Relaxed structures from a DFT study of these cases:
- tetrakis(dimethylamido)hafnium adsorbed on a full inhibitor layer of aniline (bound by aniline + OH* → C6H6N* + H2O; 2.3 per nm²) on hydroxylated monoclinic ZrO2(-111), with 4.5 bridging OH per nm²
- the reaction O-H* + Hf(NMe2)4 → O-Hf(NMe2)3* + HNMe2 (Hf(NMe2)4 = tetrakis(dimethylamido)hafnium) at a full inhibitor layer of aniline (bound by aniline + OH* → C6H6N* + H2O; 2.3 per nm²) on hydroxylated monoclinic ZrO2(-111), with 4.5 bridging OH per nm²
- the reaction [C6H6N]* + Hf(NMe2)4 → NMe2* + [C6H6N]Hf(NMe2)3* (Hf(NMe2)4 = tetrakis(dimethylamido)hafnium) at a full inhibitor layer of aniline (bound by aniline + OH* → C6H6N* + H2O; 2.3 per nm²) on hydroxylated monoclinic ZrO2(-111), with 4.5 bridging OH per nm²
- tetrakis(dimethylamido)hafnium adsorbed on a full inhibitor layer of aniline (bound by aniline + OH* → C6H6N* + H2O; 2.3 per nm²), less one molecule per cell, on hydroxylated monoclinic ZrO2(-111), with 4.5 bridging OH per nm²
- the reaction O-H* + Hf(NMe2)4 → O-Hf(NMe2)3* + HNMe2 (Hf(NMe2)4 = tetrakis(dimethylamido)hafnium) at a full inhibitor layer of aniline (bound by aniline + OH* → C6H6N* + H2O; 2.3 per nm²), less one molecule per cell, on hydroxylated monoclinic ZrO2(-111), with 4.5 bridging OH per nm²
- the reaction [C6H5N]H* + Hf(NMe2)4 → [C6H5N]Hf(NMe2)3* + HNMe2 (Hf(NMe2)4 = tetrakis(dimethylamido)hafnium) at a full inhibitor layer of aniline (bound by aniline + OH* → C6H6N* + H2O; 2.3 per nm²), less one molecule per cell, on hydroxylated monoclinic ZrO2(-111), with 4.5 bridging OH per nm²

They can include metastable forms and reference structures, such as a clean host or a free molecule. Learned potentials proposed many of the starting structures, and made any amorphous part.

A slab (C26H51HfN7O75Zr36), relaxed in r2SCAN+rVV10 with the first 45 atoms held:
196
Lattice="11.9703 0 0 -4.9808 11.1149 0 0 0 32.5" pbc="T T F"
H 0.136 2.003 6.001
H 6.455 5.707 6.001
H 0.808 9.414 6
H 7.439 2.711 6.131
H 1.79 6.416 6.131
H -3.862 10.115 6.135
O -0.314 2.757 6.399
O 6.005 6.461 6.4
O 0.357 10.167 6.4
O 7.946 3.331 6.665
O 2.297 7.037 6.664
O -3.355 10.739 6.665
O 10.665 0.424 7.316
O 5.014 4.129 7.315
O -0.636 7.834 7.316
O 4.149 0.677 7.63
O 8.146 0.699 7.563
Zr 9.684 2.355 7.648
O -1.501 4.382 7.631
O 2.496 4.404 7.561
Zr 4.033 6.059 7.648
O -3.155 8.109 7.562
O 4.819 8.087 7.63
Zr -1.617 9.764 7.648
Zr 3.741 2.632 8.046
Zr -1.91 6.337 8.046
Zr 4.411 10.042 8.046
Zr 6.226 0.108 8.101
Zr 0.575 3.813 8.1
Zr 6.894 7.518 8.101
O 1.751 2.014 8.175
O 8.07 5.719 8.178
O 2.42 9.424 8.178
Zr 0.501 0.4 8.405
Zr 6.821 4.106 8.405
Zr 1.17 7.811 8.405
O 5.89 2.14 8.743
O 0.24 5.845 8.743
O 6.559 9.55 8.743
O -0.659 2.231 9.026
O 5.661 5.936 9.027
O 0.01 9.641 9.027
O 8.57 3.07 9.241
O 2.919 6.775 9.241
O -2.731 10.48 9.241
O 3.796 3.008 10.014
O -1.834 6.758 9.964
O 4.469 10.438 9.979
O 6.669 0.213 10.322
O 1.047 3.878 10.32
O 7.347 7.607 10.292
O 0.255 0.329 10.54
O 6.558 4.008 10.543
O 0.912 7.717 10.545
Zr -0.082 5.727 10.844
Zr 6.228 9.448 10.838
Zr 5.533 2.042 10.896
O 4.232 0.466 11.033
O -1.403 4.168 10.99
O 4.915 7.88 11.025
Zr 6.05 6.023 11.109
Zr -0.265 2.338 11.151
Zr 0.402 9.748 11.17
Zr 8.631 3.55 11.251
Zr 2.97 7.246 11.251
Zr -2.683 10.984 11.307
O 9.737 1.74 11.403
O 4.104 5.424 11.429
Zr -2.873 7.588 11.537
O -1.539 9.157 11.493
Zr 8.416 0.176 11.571
Zr 2.804 3.825 11.644
O 8.128 5.58 11.829
O 2.48 9.288 11.831
O 1.771 1.869 11.951
O 7.294 2.001 12.131
O 1.67 5.655 12.085
O -3.997 9.431 12.075
O -1.178 6.545 12.392
O 5.223 10.37 12.411
O 4.541 2.882 12.555
O 6.15 6.508 13.095
O -0.247 2.828 13.165
O 0.517 10.357 13.169
O 8.939 3.656 13.423
O 3.338 7.371 13.42
O -3.158 7.495 13.641
O -2.33 11.103 13.575
O 8.087 0.034 13.683
O 2.49 3.777 13.799
O 0.846 7.645 13.838
Zr 7.898 5.484 13.967
Zr 2.227 9.166 13.978
Zr 1.401 1.851 14.156
Zr 7.755 2.095 14.319
O 6.558 3.935 14.334
Zr 2.036 5.841 14.284
Zr -1.07 7.048 14.313
Zr -3.571 9.455 14.365
Zr 5.238 10.677 14.355
O 0.271 0.15 14.525
O 6.431 8.875 14.476
Zr 4.573 3.386 14.585
Zr 5.123 7.287 14.601
O 0.139 5.313 14.722
O 9.791 1.527 14.751
Zr -1.294 3.568 14.797
Zr -0.54 10.983 14.787
O 5.788 1.554 14.906
O 4.152 5.405 14.912
O -1.464 9.052 14.96
O -2.321 5.513 15.083
O 4.026 9.13 15.136
O 3.178 1.741 15.444
O 6.827 6.391 15.622
O 1.153 9.867 15.618
O 0.327 2.732 15.659
H 7.397 7.083 16.005
N 8.659 3.205 16.208
N 2.183 7.026 16.192
H 2.963 7.681 16.248
H 8.325 4.155 16.355
H 1.012 9.264 16.356
N -3.613 8.816 16.477
H -2.643 8.567 16.63
H 8.942 0.602 16.937
H 0.895 2.366 17.031
H 0.118 5.509 17.002
H 5.746 9.306 17.003
H 6.042 5.023 17.085
N 4.483 3.604 17.156
H 2.466 4.297 17.196
H 3.665 5.553 17.188
H -3.88 11.082 17.186
N 4.453 0.023 17.335
H 6.553 3.344 17.252
H 1.614 11.076 17.317
C 1.504 7.118 17.378
C 8.877 2.686 17.489
H -0.636 9.007 17.516
Hf 3.475 1.85 17.601
C 5.807 4.069 17.562
C 3.459 4.565 17.593
C 7.642 8.455 17.599
H 11.557 0.687 17.748
H 5.928 1.518 17.686
C 0.429 6.263 17.715
C 5.773 0.44 17.844
C 9.004 1.312 17.754
C 6.27 8.732 17.759
N 1.271 1.948 17.936
C 0.657 0.604 17.954
H -2.088 9.884 17.985
C -0.999 9.922 17.998
H 2.681 8.768 18.107
H 8.788 4.624 18.422
C 1.885 8.071 18.356
H -2.638 7.501 18.536
C 8.914 3.558 18.598
H 5.889 4.203 18.644
C 8.274 7.727 18.633
H 3.389 4.641 18.686
H 0.782 0.132 18.929
H 5.858 0.254 18.919
H -0.359 2.846 18.934
C 5.575 8.263 18.868
C 0.728 2.772 19.031
H 1.154 3.773 18.998
C -0.176 6.337 18.963
H 4.516 8.469 18.959
H -0.665 9.889 19.036
C 9.162 0.843 19.052
H -0.978 5.641 19.192
H 4.28 10.89 19.218
C 1.287 8.117 19.603
N 3.714 1.901 19.662
C 7.572 7.274 19.737
H 2.648 0.079 19.879
C 9.06 3.081 19.891
C 0.246 7.25 19.926
C 6.209 7.527 19.864
H 0.969 2.318 19.992
H 4.71 3.728 20.011
C 9.192 1.716 20.134
H 1.627 8.851 20.327
C 3.201 0.81 20.471
C 4.389 2.833 20.538
H 8.095 6.711 20.503
H 9.068 3.784 20.717
H 5.652 7.166 20.719
H -0.225 7.286 20.9
H 4.011 0.265 20.983
H 5.282 2.384 21.001
H 9.309 1.341 21.142
H 2.523 1.176 21.258
H 3.728 3.154 21.359

A slab (C24H44HfN6O75Zr36), relaxed in r2SCAN+rVV10 with the first 45 atoms held:
186
Lattice="11.9703 0 0 -4.9808 11.1149 0 0 0 32.5" pbc="T T F"
H 0.136 2.003 6.001
H 6.455 5.707 6.001
H 0.808 9.414 6
H 7.439 2.711 6.131
H 1.79 6.416 6.131
H -3.862 10.115 6.135
O -0.314 2.757 6.399
O 6.005 6.461 6.4
O 0.357 10.167 6.4
O 7.946 3.331 6.665
O 2.297 7.037 6.664
O -3.355 10.739 6.665
O 10.665 0.424 7.316
O 5.014 4.129 7.315
O -0.636 7.834 7.316
O 4.149 0.677 7.63
O 8.146 0.699 7.563
Zr 9.684 2.355 7.648
O -1.501 4.382 7.631
O 2.496 4.404 7.561
Zr 4.033 6.059 7.648
O -3.155 8.109 7.562
O 4.819 8.087 7.63
Zr -1.617 9.764 7.648
Zr 3.741 2.632 8.046
Zr -1.91 6.337 8.046
Zr 4.411 10.042 8.046
Zr 6.226 0.108 8.101
Zr 0.575 3.813 8.1
Zr 6.894 7.518 8.101
O 1.751 2.014 8.175
O 8.07 5.719 8.178
O 2.42 9.424 8.178
Zr 0.501 0.4 8.405
Zr 6.821 4.106 8.405
Zr 1.17 7.811 8.405
O 5.89 2.14 8.743
O 0.24 5.845 8.743
O 6.559 9.55 8.743
O -0.659 2.231 9.026
O 5.661 5.936 9.027
O 0.01 9.641 9.027
O 8.57 3.07 9.241
O 2.919 6.775 9.241
O -2.731 10.48 9.241
O 3.801 3.012 9.976
O -1.854 6.728 9.986
O 4.459 10.421 9.99
O 6.676 0.182 10.317
O 1.019 3.885 10.295
O 7.35 7.588 10.311
O 0.239 0.31 10.532
O 6.569 4.016 10.539
O 0.916 7.74 10.545
Zr 5.564 2.025 10.847
Zr -0.098 5.743 10.855
Zr 6.219 9.442 10.856
O 4.245 0.463 11.06
Zr -0.276 2.324 11.12
O -1.396 4.164 11.059
Zr 6.06 6.024 11.136
O 4.918 7.878 11.058
Zr 0.402 9.75 11.193
Zr 8.622 3.533 11.276
Zr 2.962 7.255 11.268
Zr -2.678 10.948 11.267
O 9.746 1.729 11.404
O 4.101 5.439 11.415
O -1.553 9.147 11.443
Zr 8.423 0.164 11.597
Zr 2.771 3.88 11.551
Zr -2.868 7.568 11.582
O 1.773 1.86 11.856
O 8.144 5.551 11.889
O 2.47 9.282 11.904
O 1.645 5.695 12.044
O 7.303 1.986 12.083
O -3.991 9.403 12.072
O 4.53 2.92 12.41
O -1.106 6.635 12.448
O 5.224 10.379 12.443
O 6.142 6.498 13.134
O -0.245 2.74 13.188
O 0.469 10.216 13.221
O 9.01 3.597 13.494
O 3.285 7.326 13.454
O 2.476 3.768 13.641
O -2.33 11.083 13.55
O 8.122 0.072 13.725
O -3.171 7.438 13.693
Zr 1.481 1.775 13.998
Zr 7.907 5.45 14.037
O 6.558 3.905 14.144
Zr 2.177 9.162 14.052
Zr 4.582 3.351 14.333
O 0.888 7.578 14.284
O 0.254 0.151 14.414
Zr 7.727 2.079 14.396
Zr 2.059 5.752 14.369
Zr -1.088 6.984 14.417
Zr -3.59 9.438 14.366
Zr 5.219 10.68 14.411
O 6.395 8.863 14.487
O 0.1 5.139 14.589
Zr 5.081 7.277 14.626
O 5.705 1.512 14.655
Zr -1.198 3.499 14.768
O 4.142 5.325 14.899
Zr -0.607 10.996 14.85
O 9.797 1.571 15.033
O -1.503 9.013 14.957
O 3.976 9.117 15.12
O 3.245 1.86 15.207
O -2.317 5.408 15.173
O 6.713 6.255 15.68
O 1.131 10.006 15.741
O 0.683 2.585 15.751
N 7.753 2.99 16.361
H 7.317 3.908 16.37
H 7.147 6.708 16.418
N 2.149 6.263 16.457
N -3.672 9.085 16.479
H 1.006 9.412 16.494
H 3.093 6.372 16.812
H -2.773 8.713 16.76
H 5.99 10.332 16.844
H 5.015 3.437 16.929
H -0.248 5.251 16.912
H 5.543 1.477 17.048
Hf 2.249 2.023 17.111
N 3.745 0.326 17.274
H 8.162 0.518 17.29
C 1.245 6.705 17.402
C 7.334 8.755 17.391
C 6.092 9.409 17.409
H 11.054 1.575 17.489
H 4.589 5.057 17.499
C -0.011 6.088 17.552
C 8.031 2.635 17.668
C 5.054 0.82 17.764
C 4.557 3.991 17.759
H -1.119 9.416 17.929
H 0.756 11.097 17.937
C 8.21 1.295 18.05
N 3.216 3.534 18.052
H 2.523 8.225 18.215
C 5.052 8.965 18.208
H 4.108 9.493 18.162
H -2.677 10.211 18.24
C -1.602 10.362 18.206
C 1.565 7.73 18.319
C 7.517 7.712 18.329
H 7.925 4.653 18.4
H 8.491 7.234 18.38
C -0.547 1.488 18.512
N 0.895 1.546 18.539
H 5.232 3.831 18.613
C -0.855 6.417 18.606
H 4.958 1.353 18.72
C 8.065 3.612 18.683
H -1.775 5.854 18.727
H 11.05 0.545 18.928
H 2.765 5.341 19.048
H -0.993 2.297 19.11
C 6.477 7.28 19.139
C 5.221 7.877 19.062
C 2.702 4.257 19.205
H -1.265 10.597 19.224
C 8.364 0.955 19.386
H 1.657 4.01 19.388
C 0.718 8.051 19.369
C -0.499 7.393 19.53
H 4.402 7.526 19.679
H 3.495 11.027 19.662
H 6.642 6.458 19.827
C 1.399 1.282 19.875
H 2.487 1.401 19.922
C 8.233 3.263 20.013
H 3.285 4.022 20.108
H 1.008 8.83 20.066
H 1.161 0.26 20.204
C 8.376 1.928 20.38
H -1.156 7.641 20.355
H 0.961 1.978 20.606
H 8.249 4.038 20.772
H 8.498 1.65 21.419

A slab (C18H27N3O75Zr36), relaxed in r2SCAN+rVV10 with the first 45 atoms held:
159
Lattice="11.9703 0 0 -4.9808 11.1149 0 0 0 27.5" pbc="T T F"
H 0.136 2.003 6.001
H 6.455 5.707 6.001
H 0.808 9.414 6
H 7.439 2.711 6.131
H 1.79 6.416 6.131
H -3.862 10.115 6.135
O -0.314 2.757 6.399
O 6.005 6.461 6.4
O 0.357 10.167 6.4
O 7.946 3.331 6.665
O 2.297 7.037 6.664
O -3.355 10.739 6.665
O 10.665 0.424 7.316
O 5.014 4.129 7.315
O -0.636 7.834 7.316
O 4.149 0.677 7.63
O 8.146 0.699 7.563
Zr 9.684 2.355 7.648
O -1.501 4.382 7.631
O 2.496 4.404 7.561
Zr 4.033 6.059 7.648
O -3.155 8.109 7.562
O 4.819 8.087 7.63
Zr -1.617 9.764 7.647
Zr 3.741 2.632 8.046
Zr -1.91 6.337 8.046
Zr 4.411 10.042 8.046
Zr 6.226 0.108 8.101
Zr 0.575 3.813 8.1
Zr 6.894 7.518 8.101
O 1.751 2.014 8.175
O 8.07 5.719 8.178
O 2.42 9.424 8.178
Zr 0.501 0.4 8.405
Zr 6.821 4.106 8.405
Zr 1.17 7.811 8.405
O 5.89 2.14 8.743
O 0.24 5.845 8.743
O 6.559 9.55 8.743
O -0.659 2.231 9.026
O 5.661 5.936 9.027
O 0.01 9.641 9.027
O 8.57 3.07 9.241
O 2.919 6.775 9.241
O -2.731 10.48 9.241
O 3.798 3.023 9.989
O -1.853 6.727 9.99
O 4.464 10.432 9.991
O 6.682 0.18 10.31
O 1.029 3.884 10.307
O 7.347 7.591 10.308
O 0.249 0.319 10.538
O 6.568 4.022 10.541
O 0.92 7.73 10.54
Zr 5.552 2.033 10.866
Zr -0.101 5.74 10.865
Zr 6.213 9.447 10.87
O 4.248 0.468 11.044
O 4.913 7.878 11.048
Zr -0.258 2.322 11.126
O -1.404 4.175 11.055
Zr 6.061 6.033 11.131
Zr 0.413 9.739 11.132
Zr 8.616 3.54 11.265
Zr 2.967 7.248 11.269
Zr -2.681 10.951 11.262
O 9.752 1.738 11.419
O 4.103 5.441 11.428
O -1.544 9.149 11.426
Zr 8.44 0.162 11.603
Zr 2.785 3.868 11.589
Zr -2.866 7.576 11.591
O 1.812 1.861 11.894
O 8.127 5.572 11.891
O 2.472 9.274 11.904
O 7.303 1.98 12.075
O 1.65 5.689 12.069
O -3.996 9.396 12.06
O 4.538 2.934 12.463
O -1.098 6.657 12.465
O 5.209 10.354 12.468
O -0.182 2.803 13.132
O 6.141 6.537 13.136
O 0.488 10.238 13.144
O 8.934 3.633 13.45
O 3.287 7.335 13.463
O -2.345 11.042 13.464
O 8.131 0.059 13.739
O 2.473 3.764 13.722
O -3.172 7.471 13.717
Zr 1.548 1.758 14.04
Zr 7.858 5.473 14.039
Zr 2.211 9.178 14.054
O 0.236 0.219 14.267
O 6.541 3.914 14.262
O 0.907 7.615 14.344
Zr 7.705 2.073 14.382
Zr 4.556 3.325 14.442
Zr 2.062 5.769 14.37
Zr -1.095 7.019 14.447
Zr -3.589 9.484 14.363
O 6.4 8.907 14.532
Zr 5.221 10.714 14.472
O 5.747 1.486 14.587
Zr -1.248 3.579 14.609
O 0.088 5.184 14.552
Zr 5.086 7.3 14.642
Zr -0.572 10.986 14.648
O 9.781 1.665 14.958
O 4.124 5.36 14.955
O -1.524 9.054 14.966
O -2.346 5.407 15.145
O 3.305 1.721 15.158
O 3.968 9.101 15.155
O 0.417 2.68 15.72
O 6.748 6.384 15.687
O 1.082 10.088 15.708
H 0.951 3.283 16.252
H 0.958 9.471 16.444
H 11.534 0.65 16.54
N 7.771 2.651 16.492
H 6.657 5.825 16.472
N 2.02 6.05 16.539
N -3.687 9.742 16.503
H 5.166 2.214 16.692
H -0.592 5.615 16.783
H 8.71 2.723 16.867
H 2.961 6.146 16.909
H -3.011 9.115 16.932
C 6.221 10.885 17.083
C 5.497 3.115 17.194
C -0.255 6.533 17.242
C 7.119 9.802 17.235
C 6.887 3.368 17.256
C 1.13 6.812 17.261
H 9.326 0.651 17.637
H 3.527 3.645 17.842
C 5.01 10.92 17.776
C 4.584 3.882 17.911
H -2.224 7.067 17.873
C -1.172 7.339 17.91
C 1.538 7.927 18.025
C 7.304 4.399 18.129
H 2.594 8.176 18.06
C 6.742 8.78 18.13
H 8.367 4.603 18.226
H 7.407 7.932 18.257
C -0.755 8.454 18.626
C 4.655 9.896 18.642
C 5.011 4.925 18.723
C 0.613 8.722 18.69
C 6.383 5.151 18.846
C 5.541 8.833 18.817
H -1.468 9.086 19.139
H 3.721 9.935 19.188
H 4.299 5.518 19.284
H 0.966 9.579 19.254
H 6.743 5.93 19.509
H 5.286 8.03 19.5

A slab (C26H51HfN7O75Zr36), relaxed in r2SCAN+rVV10 with the first 45 atoms held:
196
Lattice="11.9703 0 0 -4.9808 11.1149 0 0 0 32.5" pbc="T T F"
H 0.136 2.003 6.001
H 6.455 5.707 6.001
H 0.808 9.414 6
H 7.439 2.711 6.131
H 1.79 6.416 6.131
H -3.862 10.115 6.135
O -0.314 2.757 6.399
O 6.005 6.461 6.4
O 0.357 10.167 6.4
O 7.946 3.331 6.665
O 2.297 7.037 6.664
O -3.355 10.739 6.665
O 10.665 0.424 7.316
O 5.014 4.129 7.315
O -0.636 7.834 7.316
O 4.149 0.677 7.63
O 8.146 0.699 7.563
Zr 9.684 2.355 7.648
O -1.501 4.382 7.631
O 2.496 4.404 7.561
Zr 4.033 6.059 7.648
O -3.155 8.109 7.562
O 4.819 8.087 7.63
Zr -1.617 9.764 7.648
Zr 3.741 2.632 8.046
Zr -1.91 6.337 8.046
Zr 4.411 10.042 8.046
Zr 6.226 0.108 8.101
Zr 0.575 3.813 8.1
Zr 6.894 7.518 8.101
O 1.751 2.014 8.175
O 8.07 5.719 8.178
O 2.42 9.424 8.178
Zr 0.501 0.4 8.405
Zr 6.821 4.106 8.405
Zr 1.17 7.811 8.405
O 5.89 2.14 8.743
O 0.24 5.845 8.743
O 6.559 9.55 8.743
O -0.659 2.231 9.026
O 5.661 5.936 9.027
O 0.01 9.641 9.027
O 8.57 3.07 9.241
O 2.919 6.775 9.241
O -2.731 10.48 9.241
O 3.793 3.011 9.991
O -1.854 6.71 9.984
O 4.464 10.422 9.987
O 6.676 0.187 10.306
O 1.024 3.883 10.325
O 7.346 7.586 10.3
O 0.249 0.325 10.545
O 6.566 4.015 10.54
O 0.917 7.725 10.537
Zr 5.541 2.036 10.865
Zr -0.093 5.733 10.853
Zr 6.226 9.446 10.856
O 4.243 0.466 11.063
O -1.396 4.165 11.096
Zr 6.053 6.026 11.123
O 4.92 7.882 11.06
Zr 0.407 9.735 11.127
Zr -0.268 2.336 11.198
Zr 8.625 3.525 11.27
Zr 2.969 7.245 11.261
Zr -2.691 10.945 11.275
O 9.739 1.731 11.396
O 4.093 5.442 11.398
O -1.55 9.141 11.409
Zr 8.428 0.167 11.569
Zr 2.786 3.871 11.6
Zr -2.874 7.585 11.568
O 1.804 1.86 11.905
O 8.132 5.551 11.872
O 2.485 9.273 11.874
O 7.301 1.985 12.088
O 1.647 5.694 12.081
O -4.009 9.394 12.061
O -1.099 6.65 12.43
O 5.246 10.402 12.449
O 4.555 2.957 12.457
O 6.103 6.465 13.134
O 0.486 10.218 13.13
O -0.255 2.69 13.249
O 8.95 3.573 13.529
O 3.311 7.334 13.457
O -2.384 10.987 13.477
O 8.132 0.054 13.68
O 2.469 3.774 13.708
O -3.176 7.481 13.667
Zr 1.518 1.738 14.034
Zr 7.848 5.432 13.984
Zr 2.23 9.169 14.015
O 0.907 7.617 14.224
Zr 7.712 2.025 14.366
Zr 4.546 3.29 14.446
O 6.569 3.867 14.354
Zr 2.055 5.783 14.377
Zr -1.098 7.026 14.373
Zr -3.619 9.408 14.443
Zr 5.23 10.714 14.412
O 0.266 0.144 14.517
O 5.753 1.457 14.525
O 6.384 8.859 14.501
Zr -0.573 10.987 14.633
O 0.082 5.253 14.721
Zr 5.068 7.25 14.66
Zr -1.27 3.625 14.91
O 4.141 5.322 14.921
O -2.361 5.469 15.03
O -1.497 9.059 15.004
O 9.68 1.579 15.11
O 3.314 1.691 15.096
O 3.996 9.15 15.129
O 0.584 2.746 15.639
O 6.77 6.266 15.649
O 1.156 10.078 15.639
H 7.301 6.864 16.196
H 0.121 7.911 16.359
H 1.121 9.55 16.449
H 1.006 2.954 16.476
N 2.308 6.374 16.475
H 7.617 3.483 16.613
N -3.67 8.87 16.579
H -0.475 1.186 16.716
N 7.423 2.486 16.744
H 5.592 8.805 16.697
H 3.16 5.939 16.809
H -2.698 8.817 16.866
H 5.671 4.533 16.959
C 6.08 2.424 17.174
C 5.262 3.564 17.235
H 8.539 5.062 17.222
N 10.268 3.772 17.258
H 6.625 10.64 17.313
H -1.902 5.914 17.35
C 0.443 7.665 17.36
H 6.14 0.321 17.534
C 1.602 6.887 17.538
C 6.1 8.359 17.541
C 11.651 0.58 17.601
C 5.52 1.198 17.581
H 0.227 4.642 17.63
C 7.508 8.426 17.624
C 9.54 5.001 17.655
H 3.635 10.228 17.71
C 3.965 3.476 17.767
H 0.724 0.741 17.933
H 3.362 4.369 17.852
C -0.443 3.869 18.034
C 4.236 1.126 18.09
H 0.075 2.913 18.085
C 3.449 2.273 18.208
H -1.081 8.872 18.232
H 3.85 0.169 18.428
Hf 8.981 1.982 18.389
H 4.258 7.747 18.414
C -0.231 8.229 18.434
H 2.06 9.757 18.384
C 5.333 7.784 18.543
N 10.687 0.897 18.616
H 2.457 2.223 18.641
C 3.03 10.226 18.624
H 9.435 5.039 18.743
C 8.073 7.975 18.836
C 2.002 6.668 18.876
H -2.823 8.022 18.966
H -0.654 4.155 19.072
H 2.881 6.062 19.072
N 7.862 0.434 19.177
H 3.517 9.552 19.345
H 6.86 3.685 19.359
H 6.05 10.19 19.649
C 5.916 7.318 19.714
C 0.183 8.007 19.739
C 10.944 0.153 19.837
C 1.307 7.21 19.943
C 7.294 7.455 19.856
N 8.772 3.107 20.042
H 6.018 0.019 20.132
C 7.546 3.86 20.195
H 7.73 4.941 20.237
H -0.081 0.478 20.301
C 7.037 0.377 20.357
H 5.313 6.89 20.505
H 10.143 0.307 20.563
H -0.342 8.454 20.574
H 6.951 1.358 20.823
H 7.778 7.145 20.776
H 10.556 2.671 21.049
H 1.658 7.019 20.951
H 7.009 3.578 21.114
H 2.473 10.792 21.101
C 9.632 3.234 21.193
H 9.903 4.286 21.375
H 9.143 2.863 22.107

A slab (C20H46HfN6O76Zr36), relaxed in r2SCAN+rVV10 with the first 45 atoms held:
185
Lattice="11.9703 0 0 -4.9808 11.1149 0 0 0 30" pbc="T T F"
H 0.136 2.003 6.001
H 6.455 5.707 6.001
H 0.808 9.414 6
H 7.439 2.711 6.131
H 1.79 6.416 6.131
H -3.862 10.115 6.135
O -0.314 2.757 6.399
O 6.005 6.461 6.4
O 0.357 10.167 6.4
O 7.946 3.331 6.665
O 2.297 7.037 6.664
O -3.355 10.739 6.665
O 10.665 0.424 7.316
O 5.014 4.129 7.315
O -0.636 7.834 7.316
O 4.149 0.677 7.63
O 8.146 0.699 7.563
Zr 9.684 2.355 7.648
O -1.501 4.382 7.631
O 2.496 4.404 7.561
Zr 4.033 6.059 7.648
O -3.155 8.109 7.562
O 4.819 8.087 7.63
Zr -1.617 9.764 7.648
Zr 3.741 2.632 8.046
Zr -1.91 6.337 8.046
Zr 4.411 10.042 8.046
Zr 6.226 0.108 8.101
Zr 0.575 3.813 8.1
Zr 6.894 7.518 8.101
O 1.751 2.014 8.175
O 8.07 5.719 8.178
O 2.42 9.424 8.178
Zr 0.501 0.4 8.405
Zr 6.821 4.106 8.405
Zr 1.17 7.811 8.405
O 5.89 2.14 8.743
O 0.24 5.845 8.743
O 6.559 9.55 8.743
O -0.659 2.231 9.026
O 5.661 5.936 9.027
O 0.01 9.641 9.027
O 8.57 3.07 9.241
O 2.919 6.775 9.241
O -2.731 10.48 9.241
O 3.799 3.001 9.98
O -1.862 6.704 9.984
O 4.454 10.411 10.011
O 6.682 0.18 10.331
O 1.023 3.871 10.297
O 7.341 7.596 10.313
O 0.253 0.314 10.535
O 6.565 4.008 10.538
O 0.921 7.742 10.544
Zr -0.094 5.736 10.849
Zr 5.573 2.017 10.854
Zr 6.188 9.465 10.9
O 4.247 0.467 11.076
Zr -0.261 2.31 11.127
O -1.383 4.166 11.116
Zr 6.061 6.022 11.121
O 4.911 7.883 11.08
Zr 0.406 9.757 11.188
Zr 8.616 3.524 11.265
Zr 2.959 7.252 11.267
Zr -2.675 10.949 11.257
O 9.741 1.737 11.37
O 4.099 5.438 11.411
O -1.569 9.149 11.407
Zr 2.781 3.866 11.557
Zr -2.877 7.567 11.56
Zr 8.47 0.156 11.659
O 1.805 1.852 11.894
O 8.132 5.548 11.876
O 2.468 9.281 11.927
O 1.644 5.687 12.037
O 7.306 1.971 12.101
O -4 9.403 12.094
O 4.545 2.934 12.423
O -1.081 6.696 12.42
O 5.28 10.434 12.52
O 6.141 6.502 13.113
O -0.254 2.586 13.179
O 0.426 10.171 13.219
O 3.237 7.299 13.449
O 8.942 3.602 13.456
O -2.433 11.032 13.518
O 2.446 3.756 13.659
O -3.202 7.408 13.669
O 8.125 0.061 13.79
Zr 7.859 5.444 14.033
Zr 1.534 1.756 14.053
Zr 2.129 9.17 14.054
O 6.539 3.895 14.23
Zr -3.574 9.395 14.308
Zr 7.684 2.063 14.413
Zr 4.556 3.334 14.363
O 0.057 5.134 14.421
Zr 2.043 5.735 14.353
Zr -1.098 6.971 14.383
O 0.908 7.56 14.494
O 6.386 8.891 14.46
Zr -1.27 3.546 14.629
Zr 5.068 7.282 14.588
O 5.725 1.504 14.702
Zr 5.196 10.672 14.655
O 4.134 5.338 14.906
O -1.551 8.966 14.88
Zr -0.664 11.027 14.867
O 0.423 0.152 14.998
O 9.811 1.626 15.02
O 3.285 1.816 15.087
O -2.336 5.409 15.137
O 3.928 9.071 15.082
O 0.495 2.78 15.677
O 6.707 6.342 15.66
O 1.104 10.079 15.751
H 1.02 3.435 16.162
H 6.496 5.695 16.35
N 7.919 2.817 16.438
O -3.705 9.113 16.418
N 2.053 5.696 16.521
H 0.959 9.457 16.474
H 5.288 3.024 16.708
H -0.615 5.621 16.701
H -2.852 8.771 16.703
H 8.849 2.622 16.787
H 3.025 5.654 16.81
H 6.162 8.31 17.011
N 5.575 10.355 16.989
N -1.603 10.95 17
H 4.399 8.605 17.222
H -1.211 8.859 17.242
C 7.247 3.597 17.348
C 5.844 3.701 17.347
Hf -4.263 10.976 17.311
H 3.447 1.925 17.404
H 3.54 10.822 17.414
H 5.029 1.106 17.485
H 9.631 1.073 17.521
H -1.01 2.52 17.518
C -0.124 6.13 17.521
C 1.282 6.199 17.546
C 5.41 8.965 17.455
C 9.534 0.012 17.717
C 3.953 1.006 17.694
C -1.128 9.802 17.786
H -0.063 9.905 18.051
H 0.082 3.641 18.336
C 7.936 4.329 18.34
H 4.083 4.5 18.266
C 5.168 4.491 18.27
N 0.646 1.599 18.446
C -0.364 2.637 18.389
H 9.02 4.262 18.374
H 8.365 8.003 18.382
H -1.967 6.477 18.541
H 5.532 8.908 18.541
C -0.888 6.578 18.591
C 1.873 6.784 18.686
H 2.956 6.867 18.728
H -1.663 9.709 18.737
H 3.872 0.898 18.779
H 4.635 10.968 18.8
N -4.227 9.903 19.089
C 5.869 5.221 19.222
H -1.002 2.618 19.288
C 7.261 5.118 19.253
C 8.053 8.502 19.295
H 2.162 2.764 19.364
C 1.515 1.898 19.571
C -0.288 7.137 19.711
C 1.102 7.239 19.743
H 7.174 7.956 19.667
H 2.148 1.046 19.817
H 5.344 5.834 19.944
H 7.826 5.66 20.003
H -3.126 8.375 20.052
H 11.748 0.277 20.232
C 7.139 10.376 20.328
H 0.931 2.147 20.469
H -0.885 7.486 20.544
H 1.591 7.677 20.606
H 6.292 9.732 20.613
H -4.119 10.339 21.167
